Relaxed crystal structures

MgSiP2 (I-42d), relaxed in HSE06+D3:
{"group": "I-42d", "cell": {"a": 5.67, "c": 9.975}, "sites": [["Mg", "4a", 0, 0, 0], ["Si", "4b", 0, 0, 0.5], ["P", "8d", 0.2914, 0.25, 0.125]]}
